Relaxed point defects in Mg2CdSeS2 (Cmc21)

Each is one defect in a periodic cell, named by the atoms that it adds and removes. Nearby atoms may have rearranged, and its site needn't be the most stable one. Unless it was free, the lattice is the bulk crystal's, which may come from another functional.

One interstitial O atom (Cd8Mg16OS16Se8, charge -2), relaxed in r2SCAN+rVV10:
49
Lattice="0 -7.112 6.6439 0 -7.112 -6.6439 12.3793 0 0" pbc="T T T"
S 1.969 -5.867 -4.541
S 3.962 -9.507 -4.219
S 10.211 -6.003 -4.233
Se 6.244 -5.709 -4.204
S 8.212 -9.461 -4.14
Se 0.109 -9.315 -4.142
Cd 12.352 -4.845 -3.453
Mg 10.219 -8.332 -3.418
Mg 8.377 -4.682 -3.326
Mg 2.338 -7.957 -3.15
Cd 5.57 -7.959 -3.052
Mg 3.929 -5.074 -3.144
O 3.62 -6.79 -2.256
Se 12.264 -12.034 -1.048
S 4.066 -11.859 -1.043
S 8.405 -11.793 -0.91
S 10.189 -8.256 -0.946
S 8.469 -4.692 -0.878
S 10.256 -1.225 -0.855
Se 0.254 -4.946 -0.823
Se 6.284 -1.219 -0.836
S 1.954 -8.623 -0.74
S 4.293 -4.393 -0.746
Mg 2.709 -6.278 -0.554
Se 6.137 -8.396 -0.543
Mg 2.073 -13.042 -0.26
Cd 6.222 -12.913 -0.204
Cd 0.115 -2.359 -0.152
Cd 12.176 -9.593 -0.063
Mg 10.396 -5.985 -0.08
Cd 6.276 -5.757 -0.053
Mg 10.23 -13.161 -0.031
Mg 8.344 -9.528 -0.015
Mg 4.083 -2.176 0.03
Mg 3.952 -9.689 0.06
Mg 8.342 -2.432 0.094
S 2.287 -6.058 2.158
S 8.363 -9.517 2.439
S 10.279 -5.94 2.367
S 3.999 -9.755 2.499
Se 12.282 -9.391 2.577
Se 6.279 -5.891 2.596
Cd 0.181 -4.813 2.917
Cd 6.097 -8.504 3.147
Mg 2.169 -8.289 3.133
Mg 4.065 -4.708 3.137
Mg 10.191 -8.185 3.344
Mg 8.404 -4.619 3.272
S 2.165 -8.226 5.595

One interstitial O atom (Cd8Mg16OS16Se8, charge +2), relaxed in r2SCAN+rVV10:
49
Lattice="0 -7.112 6.6439 0 -7.112 -6.6439 12.3793 0 0" pbc="T T T"
S 8.334 -9.53 -4.187
S 10.252 -5.998 -4.181
S 4.056 -9.489 -4.146
Se 6.193 -5.817 -4.128
S 2.228 -5.951 -3.987
Se 0.013 -9.453 -3.905
Cd 6.214 -8.35 -3.406
Cd 0.002 -4.906 -3.402
Mg 10.185 -8.262 -3.303
Mg 8.337 -4.705 -3.319
Mg 2.204 -8.264 -3.235
Mg 4.134 -4.635 -3.207
Se 0.424 -12.995 -0.889
S 8.608 -11.761 -0.87
S 4.238 -11.714 -0.872
S 10.147 -8.2 -0.872
S 8.312 -4.675 -0.885
S 10.058 -1.258 -0.878
Se 6.207 -8.321 -0.761
S 2.219 -8.229 -0.791
S 4.075 -4.514 -0.803
Se 6.13 -1.15 -0.761
Se 0.001 -4.913 -0.742
O 2.665 -0.8 -0.328
Cd 6.431 -12.836 -0.135
Cd 6.188 -5.785 -0.062
Mg 8.311 -9.519 0.044
Cd 12.343 -8.811 0.001
Mg 2.263 -5.886 -0.038
Mg 10.139 -5.938 0.026
Mg 8.152 -2.448 0.033
Mg 10.236 -13.285 0.064
Mg 4.135 -9.492 0.086
Mg 4.031 -2.254 0.087
Cd 11.939 -2.531 0.17
Mg 2.831 -13.151 0.358
S 2.272 -5.932 2.395
S 8.278 -9.551 2.459
S 4.025 -9.502 2.523
Se 12.291 -9.473 2.504
S 10.271 -6.008 2.469
Se 6.265 -5.809 2.577
Mg 2.067 -8.231 2.993
Cd 0.079 -4.945 3.087
Cd 6.187 -8.341 3.241
Mg 10.135 -8.293 3.322
Mg 4.142 -4.655 3.33
Mg 8.408 -4.676 3.339
S 1.268 -7.963 5.493

One interstitial O atom (Cd8Mg16OS16Se8, charge +1, atomic moments summing to 0.7 μB), loosely relaxed in r2SCAN+rVV10:
49
Lattice="0 -7.112 6.6439 0 -7.112 -6.6439 12.3793 0 0" pbc="T T T"
S 4.053 -9.499 -4.161
S 8.337 -9.425 -4.2
S 2.089 -5.997 -4.22
S 10.27 -5.937 -4.246
Se 12.369 -9.375 -4.114
Se 6.182 -5.73 -3.987
Cd 6.182 -8.333 -3.502
Cd 0.001 -4.764 -3.41
Mg 8.454 -4.624 -3.395
Mg 2.121 -8.254 -3.306
Mg 10.258 -8.19 -3.318
Mg 3.893 -4.711 -3.318
S 8.436 -4.555 -0.952
S 4.064 -11.783 -0.859
S 8.319 -11.753 -0.862
S 2.133 -8.195 -0.867
S 10.211 -8.161 -0.874
Cd 6.242 -5.721 -0.866
S 4.008 -4.624 -0.865
S 2.143 -1.1 -0.873
S 10.229 -1.066 -0.893
Se 0.017 -11.875 -0.807
Se 6.155 -8.366 -0.763
Se 0.019 -4.796 -0.747
Se 6.166 -1.191 -0.725
Cd 12.355 -9.334 -0.115
Cd 12.364 -2.231 -0.122
Mg 2.138 -13.048 -0.019
Mg 10.257 -13.018 -0.044
Cd 6.194 -12.845 -0.039
Mg 3.969 -9.508 -0.007
Mg 8.366 -9.474 -0.027
Mg 10.23 -5.903 0.05
Mg 4.004 -2.35 0.045
Mg 8.361 -2.309 0.002
Mg 2.156 -5.947 0.058
Se 6.533 -6.543 1.904
S 3.89 -9.584 2.434
S 8.329 -9.457 2.42
Se 12.33 -9.313 2.542
S 2.314 -5.903 2.493
S 10.133 -5.833 2.496
O 6.223 -5.117 2.972
Cd 0.048 -4.812 3.181
Mg 2.1 -8.181 3.336
Mg 10.199 -8.133 3.316
Mg 8.153 -4.553 3.344
Cd 6.05 -8.788 3.37
Mg 4.291 -4.656 3.355

One interstitial O atom (Cd16Mg32OS32Se16), loosely relaxed in r2SCAN+rVV10:
97
Lattice="0 -14.2241 0 -12.3793 -7.112 0 0 -7.112 -13.2878" pbc="T T T"
Mg -2.154 -20.191 -13.284
Mg -4.033 -9.529 -13.284
S -8.343 -23.726 -10.853
S -8.275 -16.634 -10.919
S -4.024 -16.641 -10.86
S -10.21 -13.006 -10.925
S -10.221 -20.178 -10.838
S -2.143 -20.183 -10.84
S -2.169 -13.093 -10.846
Se -6.191 -12.919 -10.762
S -4.048 -9.524 -10.843
Se -12.374 -23.614 -10.735
Se -6.208 -20.027 -10.712
Se -0.038 -9.399 -10.75
Mg -10.198 -15.329 -10.306
Cd -6.193 -22.599 -10.079
Cd -6.153 -15.475 -10.101
Cd -0.009 -11.966 -10.083
Cd -12.365 -26.182 -10.045
Mg -10.225 -22.458 -9.963
Mg -4.034 -18.91 -9.964
Mg -2.15 -15.368 -9.966
Mg -8.334 -11.773 -9.977
Mg -4.039 -11.799 -9.965
Mg -2.179 -8.233 -9.963
Mg -8.366 -18.868 -9.938
S -10.721 -15.612 -7.967
S -10.253 -22.461 -7.519
S -4.046 -18.935 -7.522
S -8.399 -18.804 -7.492
Se -6.184 -15.513 -7.451
S -2.167 -15.429 -7.526
S -8.351 -11.792 -7.535
S -4.063 -11.812 -7.522
S -2.303 -8.245 -7.53
Se -0.077 -12.074 -7.433
Se -12.32 -12.026 -7.394
Se -6.266 -8.356 -7.422
Cd -6.249 -20 -6.785
Cd -0.001 -16.556 -6.773
O -9.641 -15.015 -6.797
Cd -6.217 -12.958 -6.775
Cd -0.289 -9.551 -6.732
Mg -10.238 -20.177 -6.646
Mg -4.061 -16.669 -6.646
Mg -8.381 -16.499 -6.582
Mg -2.227 -13.163 -6.641
Mg -10.132 -13.143 -6.558
Mg -8.386 -9.525 -6.643
Mg -4.146 -9.537 -6.642
Mg -2.152 -5.979 -6.645
S -10.232 -20.191 -4.198
S -4.041 -16.638 -4.202
S -2.171 -13.086 -4.2
S -8.346 -9.517 -4.194
S -4.034 -9.538 -4.203
S -2.153 -5.969 -4.2
S -8.317 -16.637 -4.147
Se -12.366 -16.483 -4.129
S -10.234 -13.036 -4.129
Se -6.198 -12.941 -4.113
Se -6.189 -5.816 -4.126
Se -0.008 -2.261 -4.108
Cd -0.015 -11.945 -3.461
Cd -6.181 -8.376 -3.47
Cd -6.174 -15.493 -3.408
Cd -0.022 -4.815 -3.416
Mg -8.338 -18.916 -3.334
Mg -2.162 -15.361 -3.325
Mg -10.203 -15.335 -3.339
Mg -8.329 -11.788 -3.308
Mg -4.049 -11.809 -3.317
Mg -10.235 -8.245 -3.323
Mg -2.152 -8.248 -3.333
Mg -4.038 -4.691 -3.332
S -8.325 -18.898 -0.898
S -10.236 -15.354 -0.883
S -2.16 -15.352 -0.88
S -8.329 -11.807 -0.873
S -4.039 -11.806 -0.873
S -10.233 -8.244 -0.867
S -2.141 -8.25 -0.889
S -4.03 -4.685 -0.888
Se -6.182 -15.492 -0.756
Se -0.016 -11.935 -0.807
Se -6.163 -8.374 -0.814
Se -0.005 -4.842 -0.76
Cd -12.375 -16.495 -0.103
Cd -6.185 -12.933 -0.08
Mg -8.307 -9.521 -0.064
Mg -10.225 -5.931 -0.071
Cd -6.185 -5.818 -0.132
Cd -0.021 -2.283 -0.132
Mg -8.348 -16.626 -0.01
Mg -10.217 -13.079 0.001
Mg -4.025 -9.525 -0.013
Mg -2.164 -5.978 -0.001

One interstitial O atom (Cd16Mg32OS32Se16, charge -1, atomic moments summing to 0.8 μB), relaxed in r2SCAN+rVV10:
97
Lattice="0 -14.2241 0 -12.3793 -7.112 0 0 -7.112 -13.2878" pbc="T T T"
Mg -8.32 -23.827 -13.284
Mg -8.3 -16.514 -13.246
S -10.185 -20.238 -11.129
S -2.164 -20.239 -10.878
S -4.037 -16.658 -10.883
S -10.226 -13.088 -10.885
S -2.122 -13.089 -10.896
S -4.031 -9.542 -10.886
S -8.306 -23.775 -10.844
S -8.326 -16.618 -10.819
Se -6.157 -12.958 -10.79
Se -0.001 -9.434 -10.814
Se -6.161 -20.083 -10.725
Se -0.028 -16.512 -10.702
Cd -12.263 -19.137 -10.203
Cd -6.168 -22.641 -10.06
Mg -10.211 -22.437 -10.097
Cd -0.019 -19.085 -10.136
Mg -8.387 -18.965 -10.108
Cd -6.169 -15.505 -10.081
Mg -4.021 -18.929 -9.986
Mg -10.251 -15.381 -10.038
Mg -2.176 -15.356 -9.998
Mg -8.316 -11.828 -10.029
Mg -4.005 -11.817 -10.014
Mg -2.136 -8.293 -10.001
S -10.212 -22.482 -7.615
S -8.37 -18.943 -7.628
S -10.244 -15.416 -7.608
S -2.178 -15.361 -7.555
S -8.31 -11.819 -7.604
S -4.032 -11.814 -7.572
S -2.147 -8.284 -7.556
Se -12.366 -19.077 -7.514
S -4.047 -18.93 -7.546
Se -0.046 -4.833 -7.492
Se -6.191 -15.52 -7.435
Se -6.205 -8.42 -7.403
Mg -10.231 -13.109 -6.881
Cd -12.37 -23.595 -6.842
Cd -6.224 -20.057 -6.819
Cd -6.179 -12.954 -6.772
Mg -10.229 -20.219 -6.689
Mg -8.36 -16.677 -6.704
Mg -4.041 -16.657 -6.657
Cd -12.374 -16.534 -6.741
Mg -2.139 -13.078 -6.697
Mg -4.035 -9.549 -6.663
Mg -2.17 -6.005 -6.683
Mg -8.382 -9.574 -6.648
S -10.498 -12.943 -4.51
S -8.383 -16.63 -4.261
S -2.151 -13.048 -4.253
S -2.242 -5.993 -4.251
S -10.237 -20.208 -4.243
S -4.071 -16.636 -4.221
Se -0.035 -16.421 -4.181
S -8.389 -9.656 -4.201
S -4.045 -9.527 -4.224
Se -6.246 -5.852 -4.158
Se -12.306 -16.443 -4.098
Se -6.204 -12.923 -4.137
Cd -12.372 -19.012 -3.472
Cd -6.251 -15.48 -3.486
Cd -6.261 -8.441 -3.514
Cd -0.147 -4.75 -3.502
Mg -8.374 -18.896 -3.365
Mg -2.189 -15.327 -3.377
Mg -4.049 -11.806 -3.357
Mg -10.213 -8.273 -3.365
Mg -2.136 -8.266 -3.361
Mg -4.101 -4.702 -3.373
Mg -10.124 -15.207 -3.204
Mg -8.437 -11.999 -3.19
O -9.371 -13.564 -2.523
S -8.296 -18.971 -0.917
S -2.144 -15.418 -0.931
Se -12.311 -12.012 -0.876
S -3.989 -11.828 -0.911
S -10.223 -8.253 -0.916
S -2.174 -8.271 -0.912
S -3.987 -4.695 -0.928
S -10.325 -15.684 -0.763
Se -6.205 -15.51 -0.813
Se -0.021 -12.035 -0.815
Se -6.154 -8.36 -0.847
S -8.136 -11.622 -0.744
Mg -10.003 -13.236 -0.608
Cd -12.355 -9.463 -0.189
Cd -6.123 -5.835 -0.161
Cd -6.13 -12.957 -0.095
Cd -0.13 -9.508 -0.055
Mg -2.096 -5.987 -0.059
Mg -4.048 -2.426 -0.052
Mg -2.155 -13.158 -0.037
Mg -4.055 -9.55 -0.045
Mg -10.214 -5.977 -0.049
